Relaxed structures from a DFT study of a free-standing 2.31 nm thick (100) film of Ir (Fm-3m); 12 atomic layers

They can include metastable forms, forms that only their symmetry keeps from distorting, and reference structures, such as a clean host or a free molecule. Many lattices were held, and may come from another functional.

A film (12 Ir atoms), relaxed in PBEsol:
12
Lattice="2.724 0 0 0 2.724 0 0 0 36.2" pbc="T T F"
Ir 1.362 1.362 7.685
Ir 0 0 9.489
Ir 1.362 1.362 11.417
Ir 0 0 13.333
Ir 1.362 1.362 15.236
Ir 0 0 17.142
Ir 1.362 1.362 19.058
Ir 0 0 20.964
Ir 1.362 1.362 22.867
Ir 0 0 24.783
Ir 1.362 1.362 26.711
Ir 0 0 28.515

A film (12 Ir atoms), relaxed in r2SCAN:
12
Lattice="2.724 0 0 0 2.724 0 0 0 36.2" pbc="T T F"
Ir 1.362 1.362 7.593
Ir 0 0 9.41
Ir 1.362 1.362 11.357
Ir 0 0 13.288
Ir 1.362 1.362 15.21
Ir 0 0 17.133
Ir 1.362 1.362 19.067
Ir 0 0 20.99
Ir 1.362 1.362 22.912
Ir 0 0 24.843
Ir 1.362 1.362 26.79
Ir 0 0 28.607
